Relaxed surfaces of WRh2Zn (P4/mmm)

Miller indices refer to the conventional cell with roughly a = 2.8 Å, c = 7.2 Å. A slab's termination, or an adsorbate's site, needn't be the most stable one. Unless it was free, the lattice is the bulk crystal's, which may come from another functional.

A (001) slab (4 Rh, 2 W and 2 Zn atoms), relaxed in RPBE with the first 4 atoms held:
8
Lattice="2.8481 0 0 0 2.8481 0 0 0 27.4146" pbc="T T F"
W 0 0 10.986
Rh 1.424 1.424 12.813
Zn 0 0 14.601
Rh 1.424 1.424 16.389
Zn 0 0 7.437
Rh 1.424 1.424 9.14
W 0 0 18.216
Rh 1.424 1.424 19.983

A (001) slab with H added as an adsorbate (1 H, 16 Rh, 8 W and 8 Zn atoms), relaxed in RPBE with the first 24 atoms held:
33
Lattice="5.6961 0 0 0 5.6961 0 0 0 27.4146" pbc="T T F"
Zn 0 0 6.187
Zn 2.848 0 6.187
Zn 0 2.848 6.187
Zn 2.848 2.848 6.187
Rh 1.424 1.424 7.89
Rh 4.272 1.424 7.89
Rh 1.424 4.272 7.89
Rh 4.272 4.272 7.89
W 0 0 9.736
W 2.848 0 9.736
W 0 2.848 9.736
W 2.848 2.848 9.736
Rh 1.424 1.424 11.563
Rh 4.272 1.424 11.563
Rh 1.424 4.272 11.563
Rh 4.272 4.272 11.563
Zn 0 0 13.351
Zn 2.848 0 13.351
Zn 0 2.848 13.351
Zn 2.848 2.848 13.351
Rh 1.424 1.424 15.139
Rh 4.272 1.424 15.139
Rh 1.424 4.272 15.139
Rh 4.272 4.272 15.139
W 2.869 2.848 16.93
W 5.675 2.848 16.93
W 2.85 0 16.979
W 5.694 0 16.979
Rh 4.272 1.434 18.717
Rh 4.272 4.262 18.717
Rh 1.424 1.44 18.755
Rh 1.424 4.256 18.755
H 1.424 0 19.757

A (001) slab with H added as an adsorbate (1 H, 16 Rh, 8 W and 8 Zn atoms), relaxed in RPBE with the first 24 atoms held:
33
Lattice="5.6961 0 0 0 5.6961 0 0 0 27.4146" pbc="T T F"
Zn 0 0 6.187
Zn 2.848 0 6.187
Zn 0 2.848 6.187
Zn 2.848 2.848 6.187
Rh 1.424 1.424 7.89
Rh 4.272 1.424 7.89
Rh 1.424 4.272 7.89
Rh 4.272 4.272 7.89
W 0 0 9.736
W 2.848 0 9.736
W 0 2.848 9.736
W 2.848 2.848 9.736
Rh 1.424 1.424 11.563
Rh 4.272 1.424 11.563
Rh 1.424 4.272 11.563
Rh 4.272 4.272 11.563
Zn 0 0 13.351
Zn 2.848 0 13.351
Zn 0 2.848 13.351
Zn 2.848 2.848 13.351
Rh 1.424 1.424 15.139
Rh 4.272 1.424 15.139
Rh 1.424 4.272 15.139
Rh 4.272 4.272 15.139
W 0 0 16.912
W 2.848 0 16.984
W 0 2.848 16.984
W 2.849 2.849 16.954
Rh 1.421 1.421 18.735
Rh 4.275 1.422 18.734
Rh 1.422 4.275 18.734
Rh 4.275 4.275 18.734
H 2.836 2.836 19.106

A (001) slab with H added as an adsorbate (1 H, 16 Rh, 8 W and 8 Zn atoms), relaxed in RPBE with the first 24 atoms held:
33
Lattice="5.6961 0 0 0 5.6961 0 0 0 27.4146" pbc="T T F"
Zn 0 0 6.187
Zn 2.848 0 6.187
Zn 0 2.848 6.187
Zn 2.848 2.848 6.187
Rh 1.424 1.424 7.89
Rh 4.272 1.424 7.89
Rh 1.424 4.272 7.89
Rh 4.272 4.272 7.89
W 0 0 9.736
W 2.848 0 9.736
W 0 2.848 9.736
W 2.848 2.848 9.736
Rh 1.424 1.424 11.563
Rh 4.272 1.424 11.563
Rh 1.424 4.272 11.563
Rh 4.272 4.272 11.563
Zn 0 0 13.351
Zn 2.848 0 13.351
Zn 0 2.848 13.351
Zn 2.848 2.848 13.351
Rh 1.424 1.424 15.139
Rh 4.272 1.424 15.139
Rh 1.424 4.272 15.139
Rh 4.272 4.272 15.139
W 2.857 2.857 16.974
W 5.687 2.857 16.974
W 2.857 5.687 16.974
W 5.687 5.687 16.974
Rh 1.424 1.424 18.683
Rh 4.272 1.424 18.742
Rh 1.424 4.272 18.742
Rh 4.272 4.272 18.72
H 1.424 1.424 20.295

A (001) slab with CO added as an adsorbate (1 C, 1 O, 16 Rh, 8 W and 8 Zn atoms), relaxed in RPBE with the first 24 atoms held:
34
Lattice="5.6961 0 0 0 5.6961 0 0 0 27.4146" pbc="T T F"
Zn 0 0 6.187
Zn 2.848 0 6.187
Zn 0 2.848 6.187
Zn 2.848 2.848 6.187
Rh 1.424 1.424 7.89
Rh 4.272 1.424 7.89
Rh 1.424 4.272 7.89
Rh 4.272 4.272 7.89
W 0 0 9.736
W 2.848 0 9.736
W 0 2.848 9.736
W 2.848 2.848 9.736
Rh 1.424 1.424 11.563
Rh 4.272 1.424 11.563
Rh 1.424 4.272 11.563
Rh 4.272 4.272 11.563
Zn 0 0 13.351
Zn 2.848 0 13.351
Zn 0 2.848 13.351
Zn 2.848 2.848 13.351
Rh 1.424 1.424 15.139
Rh 4.272 1.424 15.139
Rh 1.424 4.272 15.139
Rh 4.272 4.272 15.139
W 2.871 0 16.952
W 5.672 0 16.951
W 2.856 2.848 16.959
W 5.689 2.848 16.959
Rh 4.272 1.421 18.72
Rh 4.272 4.275 18.72
Rh 1.424 1.5 18.781
Rh 1.424 4.196 18.78
C 1.433 2.85 20.336
O 1.44 2.849 21.514

A (001) slab with CO added as an adsorbate (1 C, 1 O, 16 Rh, 8 W and 8 Zn atoms), relaxed in RPBE with the first 24 atoms held:
34
Lattice="5.6961 0 0 0 5.6961 0 0 0 27.4146" pbc="T T F"
Zn 0 0 6.187
Zn 2.848 0 6.187
Zn 0 2.848 6.187
Zn 2.848 2.848 6.187
Rh 1.424 1.424 7.89
Rh 4.272 1.424 7.89
Rh 1.424 4.272 7.89
Rh 4.272 4.272 7.89
W 0 0 9.736
W 2.848 0 9.736
W 0 2.848 9.736
W 2.848 2.848 9.736
Rh 1.424 1.424 11.563
Rh 4.272 1.424 11.563
Rh 1.424 4.272 11.563
Rh 4.272 4.272 11.563
Zn 0 0 13.351
Zn 2.848 0 13.351
Zn 0 2.848 13.351
Zn 2.848 2.848 13.351
Rh 1.424 1.424 15.139
Rh 4.272 1.424 15.139
Rh 1.424 4.272 15.139
Rh 4.272 4.272 15.139
W 0 0 16.935
W 2.848 2.848 16.859
W 2.848 0 16.998
W 0 2.848 16.998
Rh 1.419 1.419 18.771
Rh 4.277 1.419 18.771
Rh 1.419 4.277 18.771
Rh 4.277 4.277 18.771
C 0 0 19.724
O 0 0 20.943
